Relaxed structures from a DFT study of CH2CCCCH2 adsorbed on Ru/Si-terminated CsCl-type RuSi(110)

They can include metastable forms and reference structures, such as a clean host or a free molecule. Learned potentials proposed many of the starting structures, and made any amorphous part.

A slab (C5H4Ru32Si32), relaxed in rev-vdW-DF2 with the first 32 atoms held:
73
Lattice="10.1525 0 0 -3.3842 9.5719 0 0 0 22.5" pbc="T T F"
Ru 0.846 1.196 6
Si 3.384 1.196 6
Ru 5.922 1.196 6
Si 8.46 1.196 6
Si 0 3.59 6
Ru 2.538 3.59 6
Si 5.076 3.59 6
Ru 7.614 3.59 6
Ru -0.846 5.982 6
Si 1.692 5.982 6
Ru 4.23 5.982 6
Si 6.768 5.982 6
Si -1.692 8.375 6
Ru 0.846 8.375 6
Si 3.384 8.375 6
Ru 5.922 8.375 6
Si 0 0 8.072
Ru 2.538 0 8.072
Si 5.076 0 8.072
Ru 7.614 0 8.072
Ru -0.846 2.393 8.072
Si 1.692 2.393 8.072
Ru 4.23 2.393 8.072
Si 6.768 2.393 8.072
Si -1.692 4.786 8.072
Ru 0.846 4.786 8.072
Si 3.384 4.786 8.072
Ru 5.922 4.786 8.072
Ru -2.538 7.179 8.072
Si 0 7.179 8.072
Ru 2.538 7.179 8.072
Si 5.076 7.179 8.072
Ru 0.848 1.198 10.068
Ru 5.946 1.203 10.103
Ru 2.556 3.599 10.069
Ru 7.596 3.605 10.09
Ru -0.84 6 10.092
Si 1.674 5.962 10.146
Ru 4.267 5.951 10.137
Ru 0.84 8.398 10.071
Si 3.368 1.184 10.16
Si 8.469 1.193 10.199
Si 0.021 3.584 10.157
Si 5.065 3.563 10.201
Si 6.774 5.96 10.234
Si -1.69 8.382 10.179
Si 3.335 8.413 10.187
Ru 5.926 8.373 10.159
Ru 4.164 2.344 12.111
Ru -0.827 2.418 12.093
Ru 0.898 4.763 12.118
Ru 2.415 7.138 12.093
Si 4.773 7.254 12.067
Ru -0.881 9.553 12.125
Ru 7.534 0.105 12.227
Si 6.733 2.413 12.239
Si -1.574 4.743 12.205
Ru 7.664 6.985 12.231
Si 1.665 2.384 12.301
Ru 5.995 4.69 12.259
Si 3.43 4.758 12.281
Si 1.655 9.531 12.276
Si -0.064 7.149 12.361
Si 0.114 0.168 12.516
C 5.886 7.476 13.504
C 5.749 8.93 13.795
C 6.588 6.333 13.885
C 4.667 9.49 14.478
C 6.371 5.148 14.566
H 8.089 0.962 14.794
H 7.197 4.477 14.806
H 3.987 8.838 15.036
H 5.481 5.059 15.196

A slab (C5H4Ru32Si32), relaxed in rev-vdW-DF2 with the first 32 atoms held:
73
Lattice="10.1525 0 0 -3.3842 9.5719 0 0 0 22.5" pbc="T T F"
Ru 0.846 1.196 6
Si 3.384 1.196 6
Ru 5.922 1.196 6
Si 8.46 1.196 6
Si 0 3.59 6
Ru 2.538 3.59 6
Si 5.076 3.59 6
Ru 7.614 3.59 6
Ru -0.846 5.982 6
Si 1.692 5.982 6
Ru 4.23 5.982 6
Si 6.768 5.982 6
Si -1.692 8.375 6
Ru 0.846 8.375 6
Si 3.384 8.375 6
Ru 5.922 8.375 6
Si 0 0 8.072
Ru 2.538 0 8.072
Si 5.076 0 8.072
Ru 7.614 0 8.072
Ru -0.846 2.393 8.072
Si 1.692 2.393 8.072
Ru 4.23 2.393 8.072
Si 6.768 2.393 8.072
Si -1.692 4.786 8.072
Ru 0.846 4.786 8.072
Si 3.384 4.786 8.072
Ru 5.922 4.786 8.072
Ru -2.538 7.179 8.072
Si 0 7.179 8.072
Ru 2.538 7.179 8.072
Si 5.076 7.179 8.072
Ru 5.886 1.223 10.033
Ru 0.817 1.197 10.122
Ru 2.542 3.587 10.083
Ru 7.663 3.57 10.096
Ru -0.814 5.96 10.085
Ru 4.22 6.01 10.122
Ru 0.881 8.337 10.095
Si 3.383 1.204 10.154
Si 8.442 1.218 10.209
Si 0.014 3.592 10.193
Si 5.069 3.589 10.154
Si 1.695 5.969 10.193
Si 6.8 5.968 10.158
Si -1.667 8.351 10.158
Si 3.358 8.386 10.209
Ru 5.875 8.409 10.239
Ru 7.362 0.179 12.144
Ru 4.201 2.415 12.128
Ru 5.943 4.743 12.089
Ru 0.892 4.754 12.135
Ru -2.437 7.109 12.118
Ru -0.797 9.569 12.088
Si 4.992 0.005 12.222
Si 1.689 2.361 12.223
Ru 9.285 2.383 12.233
Si 6.737 2.473 12.223
Si 3.414 4.802 12.224
Ru 2.542 7.203 12.233
Si 8.474 4.728 12.299
Si 5.266 7.009 12.313
Si 0.061 7.187 12.299
Si -3.158 9.452 12.31
C 9.278 0.46 13.793
C 4.356 7.861 13.793
C 4.792 9.182 13.861
C 9.501 1.749 14.373
C 3.212 7.224 14.371
H 0.369 1.977 14.687
H 3.338 6.188 14.691
H 8.725 2.139 15.04
H 2.585 7.828 15.035

A slab (C5H4Ru32Si32), relaxed in rev-vdW-DF2 with the first 32 atoms held:
73
Lattice="10.1525 0 0 -3.3842 9.5719 0 0 0 22.5" pbc="T T F"
Ru 0.846 1.196 6
Si 3.384 1.196 6
Ru 5.922 1.196 6
Si 8.46 1.196 6
Si 0 3.59 6
Ru 2.538 3.59 6
Si 5.076 3.59 6
Ru 7.614 3.59 6
Ru -0.846 5.982 6
Si 1.692 5.982 6
Ru 4.23 5.982 6
Si 6.768 5.982 6
Si -1.692 8.375 6
Ru 0.846 8.375 6
Si 3.384 8.375 6
Ru 5.922 8.375 6
Si 0 0 8.072
Ru 2.538 0 8.072
Si 5.076 0 8.072
Ru 7.614 0 8.072
Ru -0.846 2.393 8.072
Si 1.692 2.393 8.072
Ru 4.23 2.393 8.072
Si 6.768 2.393 8.072
Si -1.692 4.786 8.072
Ru 0.846 4.786 8.072
Si 3.384 4.786 8.072
Ru 5.922 4.786 8.072
Ru -2.538 7.179 8.072
Si 0 7.179 8.072
Ru 2.538 7.179 8.072
Si 5.076 7.179 8.072
Ru 0.869 1.181 10.089
Ru 5.924 1.19 10.083
Ru 2.536 3.591 10.057
Ru 7.616 3.59 10.071
Ru -0.849 5.989 10.085
Ru 4.21 6.001 10.085
Ru 5.923 8.377 10.085
Si 3.394 1.198 10.2
Si 8.461 1.196 10.166
Si -0.013 3.572 10.164
Si 5.09 3.608 10.155
Si 1.681 5.969 10.19
Si 6.765 5.982 10.164
Si -1.695 8.38 10.223
Ru 0.85 8.373 10.168
Si 3.391 8.382 10.214
Ru 7.643 0.029 12.127
Ru 9.278 2.371 12.112
Ru 4.246 2.475 12.079
Ru 0.83 4.712 12.086
Ru 5.947 4.801 12.112
Ru 7.576 7.145 12.125
Ru 2.49 0.099 12.208
Si 1.674 2.4 12.233
Si 3.406 4.786 12.249
Ru 2.581 7.064 12.204
Si 5.213 0.178 12.348
Si 6.779 2.44 12.318
Si 8.446 4.734 12.306
Si -0.136 7.054 12.286
Si 5.052 7.182 12.293
Si -3.367 9.559 12.292
C 0.971 7.625 13.694
C 0.736 9.095 13.726
C 2.056 6.99 14.279
C 3.056 0.107 14.42
H 3.083 1.166 14.684
H -0.956 9.042 15.053
C 2.586 6.558 15.42
H 3.598 6.155 15.476
H 2 6.587 16.343

A slab (C5H4Ru32Si32), relaxed in rev-vdW-DF2 with the first 32 atoms held:
73
Lattice="10.1525 0 0 -3.3842 9.5719 0 0 0 22.5" pbc="T T F"
Ru 0.846 1.196 6
Si 3.384 1.196 6
Ru 5.922 1.196 6
Si 8.46 1.196 6
Si 0 3.59 6
Ru 2.538 3.59 6
Si 5.076 3.59 6
Ru 7.614 3.59 6
Ru -0.846 5.982 6
Si 1.692 5.982 6
Ru 4.23 5.982 6
Si 6.768 5.982 6
Si -1.692 8.375 6
Ru 0.846 8.375 6
Si 3.384 8.375 6
Ru 5.922 8.375 6
Si 0 0 8.072
Ru 2.538 0 8.072
Si 5.076 0 8.072
Ru 7.614 0 8.072
Ru -0.846 2.393 8.072
Si 1.692 2.393 8.072
Ru 4.23 2.393 8.072
Si 6.768 2.393 8.072
Si -1.692 4.786 8.072
Ru 0.846 4.786 8.072
Si 3.384 4.786 8.072
Ru 5.922 4.786 8.072
Ru -2.538 7.179 8.072
Si 0 7.179 8.072
Ru 2.538 7.179 8.072
Si 5.076 7.179 8.072
Ru 0.828 1.208 10.081
Ru 5.914 1.194 10.079
Ru 2.538 3.587 10.086
Ru 7.614 3.598 10.079
Ru 4.233 5.983 10.087
Ru 5.906 8.389 10.081
Si 3.388 1.2 10.164
Si 8.452 1.202 10.171
Si -0.006 3.57 10.176
Si 5.08 3.587 10.183
Ru -0.811 5.981 10.152
Si 1.714 5.966 10.248
Si 6.766 5.978 10.165
Ru 0.859 8.343 10.152
Si -1.717 8.393 10.164
Si 3.4 8.387 10.176
Ru 7.592 0.035 12.117
Ru 2.508 0.07 12.108
Ru 4.242 2.369 12.128
Ru 9.265 2.402 12.117
Ru 5.949 4.783 12.128
Ru 7.538 7.184 12.108
Ru 0.905 4.676 12.204
Si 3.443 4.744 12.218
Ru 2.661 7.159 12.205
Si 10.141 0.008 12.251
Si 1.689 2.401 12.31
Si 6.754 2.403 12.256
Si -1.667 4.804 12.255
Si 5.068 7.178 12.31
Si -0.235 7.345 12.318
Si 1.683 9.542 12.255
C 0.803 6.613 13.713
C 0.458 5.292 14.137
C 1.932 7.381 14.138
C 0.046 4.77 15.298
C 2.285 7.946 15.297
H -0.177 3.708 15.402
H 3.212 8.512 15.401
H -0.082 5.401 16.183
H 1.647 7.858 16.182

A slab (C5H4Ru32Si32), relaxed in rev-vdW-DF2 with the first 32 atoms held:
73
Lattice="10.1525 0 0 -3.3842 9.5719 0 0 0 22.5" pbc="T T F"
Ru 0.846 1.196 6
Si 3.384 1.196 6
Ru 5.922 1.196 6
Si 8.46 1.196 6
Si 0 3.59 6
Ru 2.538 3.59 6
Si 5.076 3.59 6
Ru 7.614 3.59 6
Ru -0.846 5.982 6
Si 1.692 5.982 6
Ru 4.23 5.982 6
Si 6.768 5.982 6
Si -1.692 8.375 6
Ru 0.846 8.375 6
Si 3.384 8.375 6
Ru 5.922 8.375 6
Si 0 0 8.072
Ru 2.538 0 8.072
Si 5.076 0 8.072
Ru 7.614 0 8.072
Ru -0.846 2.393 8.072
Si 1.692 2.393 8.072
Ru 4.23 2.393 8.072
Si 6.768 2.393 8.072
Si -1.692 4.786 8.072
Ru 0.846 4.786 8.072
Si 3.384 4.786 8.072
Ru 5.922 4.786 8.072
Ru -2.538 7.179 8.072
Si 0 7.179 8.072
Ru 2.538 7.179 8.072
Si 5.076 7.179 8.072
Ru 5.899 1.215 10.093
Ru 2.545 3.558 10.132
Ru 7.601 3.601 10.091
Ru -0.906 6.012 10.106
Ru 4.232 5.977 10.083
Ru 0.853 8.367 10.075
Ru 5.942 8.36 10.089
Ru 0.887 1.185 10.159
Si 3.393 1.178 10.233
Si 8.45 1.212 10.164
Si -0.022 3.603 10.177
Si 5.081 3.591 10.193
Si 1.705 5.981 10.151
Si 6.749 5.974 10.183
Si -1.683 8.374 10.206
Si 3.391 8.372 10.174
Ru 7.611 0.021 12.102
Ru 9.257 2.409 12.129
Ru 5.908 4.809 12.127
Ru 0.826 4.853 12.098
Ru 2.577 7.159 12.123
Si 10.073 0.037 12.16
Ru 4.279 2.362 12.219
Si 3.366 4.775 12.202
Si 0.069 7.149 12.208
Ru 7.575 7.256 12.239
Ru -0.701 9.407 12.201
Si 1.767 9.545 12.217
Si 6.738 2.372 12.327
Si -1.696 4.82 12.255
Si 5.085 7.209 12.259
Si 1.504 2.603 12.443
C 2.565 1.884 13.866
C 2.2 0.573 14.22
C -1.618 8.964 14.299
C 3.721 2.559 14.37
C -2.3 7.718 14.417
H 3.63 3.621 14.608
H -1.683 6.916 14.843
H 6.886 7.792 14.932
H 4.365 2.001 15.057
